Relaxed structures from a DFT study of these cases:
- bis(diethylamino)silane adsorbed on amorphous Si3N4 with 4.3 NH2 and 4.3 NH per nm²
- the reaction N-H* + SiH2(NEt2)2 → N-SiH2(NEt2)* + HNEt2 (SiH2(NEt2)2 = bis(diethylamino)silane) on amorphous Si3N4 with 4.3 NH2 and 4.3 NH per nm²
- the reaction N-H* + SiH2(NEt2)2 → N-SiH(NEt2)2* + H2 (SiH2(NEt2)2 = bis(diethylamino)silane) on amorphous Si3N4 with 4.3 NH2 and 4.3 NH per nm²

They can include metastable forms and reference structures, such as a clean host or a free molecule. Learned potentials proposed many of the starting structures, and made any amorphous part.

A slab (C8H78N94Si63), relaxed in r2SCAN+rVV10 with the first 78 atoms held:
243
Lattice="14.8504 0 0 -0.2059 15.6823 0 0 0 32.5" pbc="T T F"
H 13.02 4.703 6
H 5.492 12.544 6
H 11.577 2.737 6.169
H 2.224 5.796 6.18
H 4.048 10.578 6.169
H 9.546 13.637 6.18
H 4.895 0.087 6.398
H 6.408 2.757 6.418
H 12.217 7.928 6.398
H 13.73 10.598 6.418
H 0.223 4.558 6.589
H 7.545 12.399 6.589
H 4.157 3.87 6.727
H 11.479 11.711 6.727
H 0.017 7.137 6.786
H 7.34 14.978 6.786
Si 12.192 3.86 6.898
Si 4.664 11.701 6.898
H 9.923 7.277 7.009
H 2.395 15.118 7.009
H 13.265 0.943 7.178
H 5.736 8.784 7.178
N 12.342 7.451 7.282
N 4.814 15.292 7.282
H 1.965 1.413 7.474
N 8.97 2.868 7.483
N 0.587 4.529 7.536
Si 2.178 5.07 7.478
H 9.287 9.254 7.474
N 1.441 10.709 7.483
N 7.909 12.37 7.536
Si 9.501 12.911 7.478
N 3.631 4.099 7.553
H 8.647 6.42 7.608
H 5.314 6.986 7.606
N 10.953 11.94 7.553
H 1.118 14.262 7.608
H 12.636 14.827 7.606
Si 7.124 2.7 7.714
N 10.98 4.927 7.706
Si 14.446 10.541 7.714
N 3.452 12.768 7.706
N 5.484 6.014 7.828
N 12.807 13.855 7.828
Si 10.975 6.671 7.867
Si 13.918 7.426 7.882
Si 3.447 14.512 7.867
Si 6.389 15.267 7.882
N 8.33 5.551 8.019
N 0.802 13.392 8.019
N 13.073 3.293 8.276
N 5.545 11.134 8.276
N 2.119 1.667 8.433
Si 9.514 4.366 8.401
N 9.441 9.508 8.433
Si 1.986 12.207 8.401
N 6.909 1.189 8.522
Si 13.011 1.568 8.501
N 14.232 9.03 8.522
Si 5.483 9.41 8.501
Si 4.238 5.205 8.708
Si 11.56 13.046 8.708
Si 14.318 4.451 8.774
Si 6.811 5.541 8.783
N 2.79 6.118 8.84
Si 6.79 12.292 8.774
Si 14.133 13.382 8.783
N 10.112 13.959 8.84
Si 9.845 1.893 8.914
N 6.641 3.792 8.904
Si 2.317 9.734 8.914
N 13.964 11.633 8.904
N 11.346 1.037 8.985
N 3.818 8.878 8.985
N 14.023 6.166 9.137
N 6.495 14.007 9.137
N 10.729 7.092 9.543
N 3.201 14.934 9.543
Si 3.138 1.026 9.627
N 14.387 1.168 9.561
Si 0.962 2.193 9.616
Si 10.461 8.867 9.628
N 6.858 9.009 9.562
Si 8.284 10.033 9.616
N 9.862 3.392 9.788
Si 2.902 7.545 9.839
N 2.336 11.232 9.788
Si 10.224 15.386 9.838
N 9.028 0.709 9.89
N 1.499 8.55 9.89
N 4.623 1.682 9.991
Si 5.542 3.094 10.036
N 0.448 3.791 9.997
N 11.945 9.524 9.999
Si 12.865 10.936 10.039
N 7.769 11.631 9.997
Si 7.382 1.086 10.215
Si 14.704 8.926 10.217
N 4.678 4.533 10.342
N 6.421 6.383 10.318
N 12.001 12.375 10.343
N 13.743 14.227 10.316
N 2.147 1.866 10.808
Si 13.797 6.344 10.823
N 9.469 9.705 10.808
Si 6.27 14.186 10.822
Si 14.512 0.033 10.898
Si 6.984 7.872 10.899
N 6.788 2.483 11.089
Si 11.022 6.258 11.102
N 14.114 10.325 11.094
Si 3.495 14.102 11.1
N 6.358 0.112 11.254
N 12.508 5.324 11.27
N 13.679 7.953 11.254
N 4.981 13.168 11.269
Si 10.184 3.415 11.45
Si 5.723 5.364 11.511
N 3.516 7.373 11.46
Si 2.658 11.258 11.451
Si 13.045 13.209 11.51
N 10.84 15.21 11.458
Si 4.928 1.018 11.608
Si 0.703 4.342 11.62
N 0.392 5.976 11.593
N 8.424 7.306 11.62
Si 12.247 8.853 11.616
Si 8.028 12.184 11.619
N 7.717 13.819 11.591
N 0.898 15.152 11.617
N 11.711 2.662 11.831
N 9.954 5.093 11.763
N 4.184 10.507 11.841
N 2.426 12.937 11.759
N 11.073 7.671 12.142
N 3.55 15.515 12.142
N 2.307 4.332 12.239
N 9.632 12.17 12.237
N 13.688 0.746 12.267
Si 11.936 0.948 12.276
Si 2.691 2.666 12.259
N 6.162 8.59 12.268
Si 4.411 8.79 12.278
Si 10.013 10.504 12.261
Si 12.738 3.981 12.398
N 7.164 4.746 12.382
Si 8.518 5.779 12.428
Si 5.211 11.83 12.401
N 14.488 12.594 12.376
Si 0.991 13.625 12.424
N 9.084 2.651 12.513
Si 7.443 3.056 12.544
Si 3.104 5.924 12.541
H 0.524 6.462 12.473
N 1.558 10.492 12.515
Si -0.08 10.91 12.541
Si 10.429 13.763 12.541
H 7.848 14.31 12.468
N 4.337 2.34 12.573
N 14.401 3.463 12.582
N 11.662 10.177 12.584
N 6.873 11.311 12.583
Si 2.145 0.119 12.838
Si 9.463 7.958 12.841
N 4.755 5.663 12.895
N 12.079 13.502 12.897
Si 14.695 1.88 13.226
H 9.494 2.06 13.228
Si 7.167 9.728 13.225
H 1.972 9.909 13.234
N 1.623 1.704 13.318
N 8.941 9.544 13.316
H 4.823 2.612 13.422
H 12.121 10.438 13.45
H 5.087 5.175 13.714
H 12.41 13.025 13.723
N 2.146 6.467 13.849
N 11.322 0.928 13.905
N 8.997 6.64 13.884
N 3.808 8.759 13.912
N 9.481 14.302 13.854
N 1.471 14.482 13.878
N 6.725 2.428 13.984
N 12.314 4.563 13.963
N 14.07 10.344 14.029
N 4.787 12.436 13.959
H 6.749 1.422 14.098
H 11.382 4.932 14.088
H 3.864 12.834 14.06
H 2.167 7.411 14.199
H 14.168 9.356 14.233
H 9.453 15.258 14.17
H 11.549 0.087 14.424
H 11.715 1.709 14.422
H 1.607 5.816 14.395
H 4.046 7.908 14.409
H 4.233 9.521 14.432
H 8.883 13.668 14.357
H 9.581 6.266 14.618
H 2.034 14.104 14.625
H 12.585 3.981 14.744
H 5.019 11.847 14.748
N 14.056 1.806 14.835
N 6.519 9.676 14.833
H 14.365 10.868 14.843
H 6.975 2.843 14.876
H 4.588 0.561 15.112
H 6.272 14.968 15.092
H 13.886 0.86 15.154
H 9.035 4.093 15.173
H 6.896 5.124 15.18
H 6.42 8.733 15.192
H 14.663 2.254 15.512
H 7.102 10.186 15.487
H 7.833 0.266 15.706
H 4.027 2.1 15.705
H 5.32 4.53 15.675
H 2.274 0.42 16.032
C 4.325 1.1 16.032
H 9.164 2.53 15.972
C 6.879 15.197 15.972
C 9.242 3.609 16.13
C 6.267 4.927 16.058
H 5.478 6.932 16.111
H 7.404 14.277 16.244
H 10.276 3.838 16.403
C 3.133 0.428 16.706
C 5.99 6.238 16.784
N 5.495 1.223 16.9
N 6.871 3.892 16.898
H 3.149 15.077 16.983
H 6.912 6.717 17.118
C 6.03 15.677 17.147
C 8.282 4.08 17.218
H 8.469 5.14 17.431
H 5.336 14.876 17.434
H 2.86 0.968 17.615
Si 5.866 2.714 17.663
H 5.35 6.071 17.652
H 4.554 3.393 17.832
H 6.884 0.159 18.012
H 8.499 3.542 18.146
H 6.571 2.363 18.922

A slab (C8H78N94Si63), relaxed in r2SCAN+rVV10 with the first 78 atoms held:
243
Lattice="14.8504 0 0 -0.2059 15.6823 0 0 0 32.5" pbc="T T F"
H 13.02 4.703 6
H 5.492 12.544 6
H 11.577 2.737 6.169
H 2.224 5.796 6.18
H 4.048 10.578 6.169
H 9.546 13.637 6.18
H 4.895 0.087 6.398
H 6.408 2.757 6.418
H 12.217 7.928 6.398
H 13.73 10.598 6.418
H 0.223 4.558 6.589
H 7.545 12.399 6.589
H 4.157 3.87 6.727
H 11.479 11.711 6.727
H 0.017 7.137 6.786
H 7.34 14.978 6.786
Si 12.192 3.86 6.898
Si 4.664 11.701 6.898
H 9.923 7.277 7.009
H 2.395 15.118 7.009
H 13.265 0.943 7.178
H 5.736 8.784 7.178
N 12.342 7.451 7.282
N 4.814 15.292 7.282
H 1.965 1.413 7.474
N 8.97 2.868 7.483
N 0.587 4.529 7.536
Si 2.178 5.07 7.478
H 9.287 9.254 7.474
N 1.441 10.709 7.483
N 7.909 12.37 7.536
Si 9.501 12.911 7.478
N 3.631 4.099 7.553
H 8.647 6.42 7.608
H 5.314 6.986 7.606
N 10.953 11.94 7.553
H 1.118 14.262 7.608
H 12.636 14.827 7.606
Si 7.124 2.7 7.714
N 10.98 4.927 7.706
Si 14.446 10.541 7.714
N 3.452 12.768 7.706
N 5.484 6.014 7.828
N 12.807 13.855 7.828
Si 10.975 6.671 7.867
Si 13.918 7.426 7.882
Si 3.447 14.512 7.867
Si 6.389 15.267 7.882
N 8.33 5.551 8.019
N 0.802 13.392 8.019
N 13.073 3.293 8.276
N 5.545 11.134 8.276
N 2.119 1.667 8.433
Si 9.514 4.366 8.401
N 9.441 9.508 8.433
Si 1.986 12.207 8.401
N 6.909 1.189 8.522
Si 13.011 1.568 8.501
N 14.232 9.03 8.522
Si 5.483 9.41 8.501
Si 4.238 5.205 8.708
Si 11.56 13.046 8.708
Si 14.318 4.451 8.774
Si 6.811 5.541 8.783
N 2.79 6.118 8.84
Si 6.79 12.292 8.774
Si 14.133 13.382 8.783
N 10.112 13.959 8.84
Si 9.845 1.893 8.914
N 6.641 3.792 8.904
Si 2.317 9.734 8.914
N 13.964 11.633 8.904
N 11.346 1.037 8.985
N 3.818 8.878 8.985
N 14.023 6.166 9.137
N 6.495 14.007 9.137
N 10.729 7.092 9.543
N 3.201 14.934 9.543
Si 3.138 1.026 9.626
N 14.388 1.167 9.56
Si 0.962 2.194 9.615
Si 10.46 8.867 9.628
N 6.859 9.005 9.561
Si 8.283 10.032 9.617
N 9.863 3.392 9.787
Si 2.902 7.545 9.838
N 2.333 11.232 9.788
Si 10.225 15.387 9.837
N 9.028 0.709 9.891
N 1.499 8.55 9.891
N 4.623 1.682 9.989
Si 5.542 3.095 10.036
N 0.448 3.791 9.996
N 11.944 9.526 10
Si 12.865 10.936 10.039
N 7.767 11.63 10
Si 7.382 1.085 10.214
Si 14.704 8.926 10.216
N 4.678 4.533 10.344
N 6.425 6.379 10.32
N 12.002 12.376 10.344
N 13.747 14.227 10.316
N 2.147 1.865 10.806
Si 13.796 6.344 10.823
N 9.468 9.703 10.809
Si 6.272 14.186 10.824
Si 14.517 0.032 10.897
Si 6.985 7.869 10.9
N 6.791 2.484 11.085
Si 11.02 6.258 11.102
N 14.113 10.325 11.094
Si 3.495 14.102 11.101
N 6.357 0.113 11.253
N 12.507 5.325 11.27
N 13.678 7.954 11.254
N 4.981 13.167 11.27
Si 2.657 11.257 11.45
Si 10.184 3.415 11.45
Si 5.726 5.36 11.515
N 3.516 7.372 11.458
Si 13.05 13.208 11.51
N 10.844 15.211 11.456
Si 4.926 1.018 11.607
Si 0.704 4.344 11.618
N 0.392 5.978 11.591
N 8.422 7.303 11.627
Si 12.246 8.853 11.616
Si 8.026 12.184 11.623
N 7.716 13.818 11.595
N 0.9 15.151 11.62
N 11.712 2.661 11.828
N 9.954 5.093 11.763
N 4.183 10.503 11.832
N 2.428 12.936 11.762
N 11.073 7.671 12.142
N 3.55 15.515 12.143
N 2.307 4.333 12.237
N 9.632 12.17 12.239
N 13.693 0.748 12.266
Si 11.943 0.948 12.272
Si 2.689 2.667 12.257
N 6.162 8.59 12.266
Si 4.411 8.788 12.274
Si 10.012 10.503 12.262
Si 12.737 3.981 12.395
N 7.165 4.741 12.391
Si 8.519 5.775 12.435
Si 5.207 11.825 12.397
N 14.491 12.594 12.378
Si 0.994 13.625 12.429
N 9.087 2.654 12.517
Si 7.442 3.05 12.545
Si 3.106 5.924 12.541
H 0.529 6.464 12.471
N 1.558 10.494 12.518
Si -0.08 10.909 12.541
Si 10.433 13.762 12.534
H 7.861 14.303 12.476
N 4.335 2.342 12.569
N 14.4 3.468 12.58
N 11.661 10.176 12.585
N 6.87 11.312 12.59
Si 2.145 0.121 12.842
Si 9.464 7.956 12.844
N 4.756 5.661 12.896
N 12.083 13.5 12.897
Si 14.697 1.885 13.224
H 9.488 2.039 13.215
Si 7.165 9.725 13.227
H 1.971 9.899 13.228
N 1.62 1.707 13.315
N 8.94 9.543 13.317
H 4.814 2.609 13.424
H 12.119 10.439 13.451
H 5.093 5.202 13.73
H 12.411 13.012 13.717
N 2.143 6.471 13.843
N 9.465 14.332 13.821
N 11.347 0.926 13.912
N 9.003 6.637 13.889
N 3.809 8.76 13.909
N 1.473 14.485 13.882
H 6.69 1.38 14.016
N 6.72 2.391 13.964
N 12.307 4.56 13.96
N 14.068 10.341 14.029
N 4.761 12.416 13.956
H 11.375 4.931 14.079
H 3.823 12.781 14.053
H 2.176 7.413 14.197
H 14.152 9.349 14.221
H 9.568 15.269 14.179
H 11.63 0.098 14.424
H 11.743 1.718 14.412
H 1.615 5.819 14.398
H 4.06 7.915 14.411
H 4.223 9.531 14.424
H 9.033 13.683 14.457
H 9.587 6.264 14.624
H 2.041 14.112 14.63
H 12.576 3.977 14.741
H 5.007 11.83 14.743
N 14.055 1.824 14.834
N 6.519 9.66 14.835
H 14.381 10.85 14.846
H 6.997 2.738 14.877
H 5.937 15.089 14.887
H 4.261 0.513 14.993
H 13.924 0.878 15.174
H 6.392 8.713 15.173
H 7.59 15.562 15.228
H 8.682 4.163 15.301
H 7.164 13.079 15.433
H 14.655 2.303 15.496
H 6.805 5.382 15.461
H 7.112 10.143 15.502
H 5.449 4.259 15.68
C 6.68 15.172 15.692
H 9.405 2.641 15.759
H 4.293 2.041 15.868
C 4.1 0.971 15.972
H 3.047 0.836 16.23
C 8.94 3.542 16.171
C 6.119 4.952 16.196
C 6.957 13.779 16.248
H 10.85 4.514 16.458
H 5.516 5.768 16.603
N 6.43 0.437 16.707
H 6.087 13.394 16.783
N 7.724 3.143 16.879
H 7.8 13.8 16.941
C 5.01 0.353 17.028
C 9.953 4.282 17.037
H 4.528 14.983 17.174
C 6.859 4.235 17.322
H 8.847 0.914 17.382
H 9.556 5.225 17.416
Si 7.499 1.534 17.477
H 10.248 3.669 17.891
H 7.441 4.97 17.894
H 4.845 0.847 17.991
H 6.129 3.821 18.023
H 6.962 1.69 18.854

A slab (C8H78N94Si63), relaxed in r2SCAN+rVV10 with the first 78 atoms held:
243
Lattice="14.8504 0 0 -0.2059 15.6823 0 0 0 32.5" pbc="T T F"
H 13.02 4.703 6
H 5.492 12.544 6
H 11.577 2.737 6.169
H 2.224 5.796 6.18
H 4.048 10.578 6.169
H 9.546 13.637 6.18
H 4.895 0.087 6.398
H 6.408 2.757 6.418
H 12.217 7.928 6.398
H 13.73 10.598 6.418
H 0.223 4.558 6.589
H 7.545 12.399 6.589
H 4.157 3.87 6.727
H 11.479 11.711 6.727
H 0.017 7.137 6.786
H 7.34 14.978 6.786
Si 12.192 3.86 6.898
Si 4.664 11.701 6.898
H 9.923 7.277 7.009
H 2.395 15.118 7.009
H 13.265 0.943 7.178
H 5.736 8.784 7.178
N 12.342 7.451 7.282
N 4.814 15.292 7.282
H 1.965 1.413 7.474
N 8.97 2.868 7.483
N 0.587 4.529 7.536
Si 2.178 5.07 7.478
H 9.287 9.254 7.474
N 1.441 10.709 7.483
N 7.909 12.37 7.536
Si 9.501 12.911 7.478
N 3.631 4.099 7.553
H 8.647 6.42 7.608
H 5.314 6.986 7.606
N 10.953 11.94 7.553
H 1.118 14.262 7.608
H 12.636 14.827 7.606
Si 7.124 2.7 7.714
N 10.98 4.927 7.706
Si 14.446 10.541 7.714
N 3.452 12.768 7.706
N 5.484 6.014 7.828
N 12.807 13.855 7.828
Si 10.975 6.671 7.867
Si 13.918 7.426 7.882
Si 3.447 14.512 7.867
Si 6.389 15.267 7.882
N 8.33 5.551 8.019
N 0.802 13.392 8.019
N 13.073 3.293 8.276
N 5.545 11.134 8.276
N 2.119 1.667 8.433
Si 9.514 4.366 8.401
N 9.441 9.508 8.433
Si 1.986 12.207 8.401
N 6.909 1.189 8.522
Si 13.011 1.568 8.501
N 14.232 9.03 8.522
Si 5.483 9.41 8.501
Si 4.238 5.205 8.708
Si 11.56 13.046 8.708
Si 14.318 4.451 8.774
Si 6.811 5.541 8.783
N 2.79 6.118 8.84
Si 6.79 12.292 8.774
Si 14.133 13.382 8.783
N 10.112 13.959 8.84
Si 9.845 1.893 8.914
N 6.641 3.792 8.904
Si 2.317 9.734 8.914
N 13.964 11.633 8.904
N 11.346 1.037 8.985
N 3.818 8.878 8.985
N 14.023 6.166 9.137
N 6.495 14.007 9.137
N 10.729 7.092 9.543
N 3.201 14.934 9.543
Si 3.14 1.028 9.629
N 14.388 1.168 9.559
Si 0.962 2.194 9.615
Si 10.46 8.867 9.628
N 6.859 9.01 9.561
Si 8.284 10.034 9.616
N 9.862 3.391 9.789
Si 2.902 7.546 9.837
N 2.333 11.232 9.788
Si 10.224 15.387 9.838
N 9.028 0.708 9.887
N 1.499 8.55 9.89
N 4.624 1.685 10.001
Si 5.547 3.095 10.042
N 0.446 3.791 9.997
N 11.945 9.524 9.999
Si 12.865 10.936 10.039
N 7.771 11.632 9.996
Si 7.385 1.088 10.217
Si 14.704 8.925 10.216
N 4.677 4.533 10.341
N 6.419 6.386 10.315
N 12.001 12.375 10.344
N 13.743 14.227 10.316
N 2.146 1.867 10.807
Si 13.793 6.344 10.822
N 9.47 9.706 10.808
Si 6.271 14.187 10.822
Si 14.514 0.033 10.896
Si 6.984 7.873 10.897
N 6.8 2.489 11.091
Si 11.016 6.256 11.103
N 14.113 10.325 11.094
Si 3.495 14.102 11.101
N 6.36 0.114 11.252
N 12.504 5.325 11.273
N 13.678 7.953 11.255
N 4.981 13.168 11.269
Si 2.657 11.259 11.45
Si 10.176 3.41 11.453
Si 5.719 5.368 11.507
N 3.516 7.373 11.457
Si 13.044 13.21 11.511
N 10.839 15.211 11.459
Si 4.93 1.012 11.616
Si 0.702 4.341 11.62
N 0.389 5.976 11.593
N 8.424 7.307 11.618
Si 12.246 8.852 11.615
Si 8.027 12.183 11.619
N 7.716 13.818 11.592
N 0.898 15.152 11.619
N 11.706 2.664 11.842
N 9.948 5.09 11.768
N 4.183 10.506 11.832
N 2.425 12.937 11.759
N 11.072 7.67 12.142
N 3.549 15.513 12.144
N 2.306 4.332 12.237
N 9.631 12.171 12.239
N 13.689 0.749 12.263
Si 11.937 0.946 12.277
Si 2.693 2.666 12.257
N 6.16 8.588 12.265
Si 4.409 8.79 12.272
Si 10.013 10.504 12.261
Si 12.736 3.983 12.402
N 7.155 4.752 12.381
Si 8.511 5.782 12.431
Si 5.21 11.827 12.398
N 14.487 12.595 12.377
Si 0.991 13.626 12.427
N 9.077 2.626 12.507
Si 3.105 5.923 12.537
H 0.517 6.468 12.469
N 1.557 10.494 12.516
Si -0.081 10.91 12.54
Si 10.426 13.764 12.541
H 7.847 14.307 12.47
N 4.345 2.345 12.57
Si 7.443 3.067 12.554
N 14.4 3.466 12.584
N 11.661 10.175 12.585
N 6.873 11.306 12.58
Si 2.145 0.119 12.841
Si 9.463 7.959 12.84
N 4.754 5.667 12.892
N 12.077 13.502 12.898
Si 14.696 1.881 13.223
Si 7.166 9.723 13.222
H 1.973 9.909 13.232
N 1.623 1.706 13.317
H 9.507 2.104 13.263
N 8.941 9.544 13.316
H 12.121 10.44 13.449
H 4.757 2.526 13.477
H 5.074 5.154 13.701
H 12.407 13.018 13.72
N 9.47 14.31 13.848
N 11.339 0.916 13.912
N 2.161 6.47 13.855
N 8.991 6.644 13.883
N 3.8 8.77 13.905
N 1.469 14.484 13.88
N 6.769 2.524 14.047
N 12.321 4.574 13.968
N 14.069 10.342 14.029
N 4.788 12.418 13.958
H 11.398 4.968 14.086
H 3.876 12.836 14.073
H 2.141 7.429 14.164
H 14.154 9.351 14.224
H 9.482 15.26 14.183
H 11.579 0.067 14.414
H 7.038 1.634 14.44
H 11.759 1.683 14.43
H 1.551 5.844 14.351
H 4.042 7.926 14.414
H 4.212 9.544 14.418
H 8.91 13.668 14.383
H 9.558 6.263 14.626
H 2.035 14.107 14.626
H 12.564 3.975 14.746
N 14.051 1.807 14.831
H 6.623 3.212 14.775
N 6.521 9.652 14.832
H 14.382 10.854 14.845
H 5.038 11.843 14.75
H 3.724 3.643 14.983
H 13.907 0.857 15.153
H 6.373 8.702 15.153
H 14.657 2.265 15.501
H 6.165 6.445 15.529
H 7.128 10.108 15.504
H 1.589 3.94 15.615
H 4.432 6.171 15.613
H 8.193 4.387 15.788
C 5.357 6.113 16.197
H 14.623 5.398 16.346
Si 4.206 3.65 16.385
N 5.555 4.704 16.547
H 8.083 5.927 16.635
H 1.295 6.269 16.627
C 1.478 4.114 16.69
H 4.761 2.323 16.78
C 8.039 4.845 16.768
C 0.699 5.404 16.927
H 0.889 3.267 17.073
H 5.008 8.065 17.055
N 2.813 4.12 17.27
C 6.716 4.405 17.38
H 8.865 4.553 17.419
C 5.238 7.05 17.392
H 6.731 3.324 17.543
H 0.429 5.529 17.977
H 6.164 7.097 17.969
H 4.435 6.724 18.056
H 6.616 4.865 18.375
C 2.897 4.241 18.719
H 3.958 4.312 18.984
H 2.447 5.188 19.047
H 2.701 2.133 19.169
H 1.187 3.032 19.315
C 2.264 3.083 19.483
H 2.424 3.2 20.556

A slab (C8H78N94Si63), relaxed in r2SCAN+rVV10 with the first 78 atoms held:
243
Lattice="14.8504 0 0 -0.2059 15.6823 0 0 0 32.5" pbc="T T F"
H 13.02 4.703 6
H 5.492 12.544 6
H 11.577 2.737 6.169
H 2.224 5.796 6.18
H 4.048 10.578 6.169
H 9.546 13.637 6.18
H 4.895 0.087 6.398
H 6.408 2.757 6.418
H 12.217 7.928 6.398
H 13.73 10.598 6.418
H 0.223 4.558 6.589
H 7.545 12.399 6.589
H 4.157 3.87 6.727
H 11.479 11.711 6.727
H 0.017 7.137 6.786
H 7.34 14.978 6.786
Si 12.192 3.86 6.898
Si 4.664 11.701 6.898
H 9.923 7.277 7.009
H 2.395 15.118 7.009
H 13.265 0.943 7.178
H 5.736 8.784 7.178
N 12.342 7.451 7.282
N 4.814 15.292 7.282
H 1.965 1.413 7.474
N 8.97 2.868 7.483
N 0.587 4.529 7.536
Si 2.178 5.07 7.478
H 9.287 9.254 7.474
N 1.441 10.709 7.483
N 7.909 12.37 7.536
Si 9.501 12.911 7.478
N 3.631 4.099 7.553
H 8.647 6.42 7.608
H 5.314 6.986 7.606
N 10.953 11.94 7.553
H 1.118 14.262 7.608
H 12.636 14.827 7.606
Si 7.124 2.7 7.714
N 10.98 4.927 7.706
Si 14.446 10.541 7.714
N 3.452 12.768 7.706
N 5.484 6.014 7.828
N 12.807 13.855 7.828
Si 10.975 6.671 7.867
Si 13.918 7.426 7.882
Si 3.447 14.512 7.867
Si 6.389 15.267 7.882
N 8.33 5.551 8.019
N 0.802 13.392 8.019
N 13.073 3.293 8.276
N 5.545 11.134 8.276
N 2.119 1.667 8.433
Si 9.514 4.366 8.401
N 9.441 9.508 8.433
Si 1.986 12.207 8.401
N 6.909 1.189 8.522
Si 13.011 1.568 8.501
N 14.232 9.03 8.522
Si 5.483 9.41 8.501
Si 4.238 5.205 8.708
Si 11.56 13.046 8.708
Si 14.318 4.451 8.774
Si 6.811 5.541 8.783
N 2.79 6.118 8.84
Si 6.79 12.292 8.774
Si 14.133 13.382 8.783
N 10.112 13.959 8.84
Si 9.845 1.893 8.914
N 6.641 3.792 8.904
Si 2.317 9.734 8.914
N 13.964 11.633 8.904
N 11.346 1.037 8.985
N 3.818 8.878 8.985
N 14.023 6.166 9.137
N 6.495 14.007 9.137
N 10.729 7.092 9.543
N 3.201 14.934 9.543
Si 3.139 1.026 9.627
N 14.389 1.172 9.558
Si 0.964 2.197 9.616
Si 10.461 8.868 9.63
N 6.859 9.008 9.562
Si 8.284 10.034 9.615
N 9.857 3.391 9.786
Si 2.903 7.546 9.838
N 2.33 11.231 9.79
Si 10.224 15.386 9.836
N 9.028 0.71 9.892
N 1.5 8.551 9.892
N 4.624 1.683 9.998
Si 5.544 3.095 10.039
N 0.444 3.792 10.003
N 11.945 9.526 9.996
Si 12.864 10.938 10.041
N 7.772 11.632 9.994
Si 7.382 1.084 10.216
Si 14.704 8.929 10.219
N 4.682 4.536 10.344
N 6.432 6.383 10.316
N 12 12.378 10.341
N 13.737 14.236 10.311
N 2.15 1.869 10.806
Si 13.801 6.345 10.824
N 9.467 9.707 10.809
Si 6.269 14.185 10.822
Si 14.515 0.037 10.893
Si 6.992 7.872 10.901
N 6.792 2.483 11.094
Si 11.024 6.262 11.102
N 14.105 10.324 11.103
Si 3.493 14.1 11.1
N 6.357 0.112 11.254
N 12.512 5.327 11.277
N 13.679 7.953 11.252
N 4.978 13.167 11.268
Si 10.183 3.413 11.444
Si 5.738 5.363 11.508
N 3.525 7.368 11.454
Si 2.648 11.254 11.455
Si 13.041 13.218 11.505
N 10.84 15.208 11.456
Si 4.925 1.012 11.615
Si 0.704 4.347 11.625
N 0.396 5.981 11.597
N 8.428 7.309 11.632
Si 12.251 8.859 11.616
Si 8.026 12.184 11.616
N 7.717 13.819 11.588
N 0.901 15.156 11.609
N 11.711 2.651 11.804
N 9.96 5.091 11.762
N 4.177 10.505 11.839
N 2.424 12.935 11.761
N 11.076 7.675 12.136
N 3.546 15.513 12.142
N 2.311 4.331 12.238
N 9.628 12.171 12.239
N 13.692 0.753 12.263
Si 11.939 0.943 12.265
Si 2.692 2.665 12.259
N 6.163 8.589 12.266
Si 4.412 8.789 12.275
Si 10.01 10.503 12.264
Si 12.725 3.97 12.387
N 7.176 4.748 12.379
Si 8.528 5.782 12.434
Si 5.207 11.827 12.397
N 14.486 12.606 12.358
Si 0.989 13.63 12.418
N 9.091 2.654 12.521
Si 7.452 3.064 12.542
Si 3.124 5.919 12.53
H 0.543 6.475 12.471
N 1.544 10.486 12.518
Si 10.424 13.762 12.54
H 7.851 14.303 12.47
N 4.339 2.335 12.584
N 14.393 3.479 12.596
N 11.657 10.181 12.58
Si -0.091 10.923 12.551
N 6.87 11.31 12.574
Si 2.141 0.121 12.837
N 4.771 5.654 12.89
Si 9.472 7.958 12.854
N 12.076 13.506 12.897
Si 14.693 1.887 13.226
H 9.501 2.039 13.216
Si 7.163 9.73 13.221
N 1.617 1.708 13.313
N 8.938 9.544 13.321
H 1.96 9.929 13.256
H 4.802 2.603 13.446
H 12.13 10.462 13.433
H 5.103 5.187 13.721
H 12.405 13.012 13.713
N 2.182 6.476 13.835
N 9.46 14.315 13.839
N 11.335 0.923 13.899
N 9.012 6.633 13.891
N 3.815 8.761 13.912
N 1.461 14.487 13.875
N 6.748 2.487 14.025
N 12.22 4.5 13.955
H 11.243 4.752 14.036
N 4.783 12.43 13.954
N 14.042 10.455 14.053
H 3.874 12.861 14.051
H 6.826 1.494 14.209
H 2.236 7.424 14.174
H 9.495 15.258 14.192
H 11.585 0.08 14.405
H 11.745 1.697 14.414
H 1.701 5.829 14.434
H 4.088 7.924 14.417
H 4.227 9.541 14.417
H 14.106 9.514 14.424
H 8.932 13.665 14.397
H 13.268 6.809 14.549
H 9.603 6.265 14.623
H 2.021 14.109 14.625
H 12.497 3.895 14.718
H 0.048 7.439 14.698
H 4.997 11.84 14.746
N 14.051 1.819 14.836
H 7.061 2.988 14.847
N 6.495 9.699 14.821
H 14.193 11.109 14.809
H 11.471 8.264 14.867
H 14.722 4.976 15.097
H 13.921 0.871 15.169
H 6.418 8.765 15.208
C 14.062 7.017 15.271
H 14.655 2.292 15.499
H 7.047 10.247 15.471
C 14.506 5.696 15.891
N 13.567 7.999 16.233
Si 11.917 8.462 16.27
H 0.884 9.69 16.301
H 11.428 5.842 16.372
H 1.532 8.053 16.401
H 8.841 9.08 16.41
H 13.711 5.272 16.508
H 0.544 5.809 16.519
H 11.793 9.883 16.697
H 8.221 7.505 16.875
C 0.966 8.811 16.945
H 9.805 5.857 17.039
C 10.844 6.15 17.25
C 8.605 8.449 17.269
N 10.944 7.596 17.394
C 14.442 8.3 17.36
H 7.81 8.924 17.85
H 1.549 9.084 17.827
H 14.566 7.421 18.009
H 13.944 9.057 17.974
C 9.855 8.234 18.119
H 11.256 4.313 18.33
C 11.353 5.393 18.471
H 10.209 9.2 18.491
H 12.403 5.63 18.65
H 9.613 7.635 19.004
H 10.79 5.666 19.365
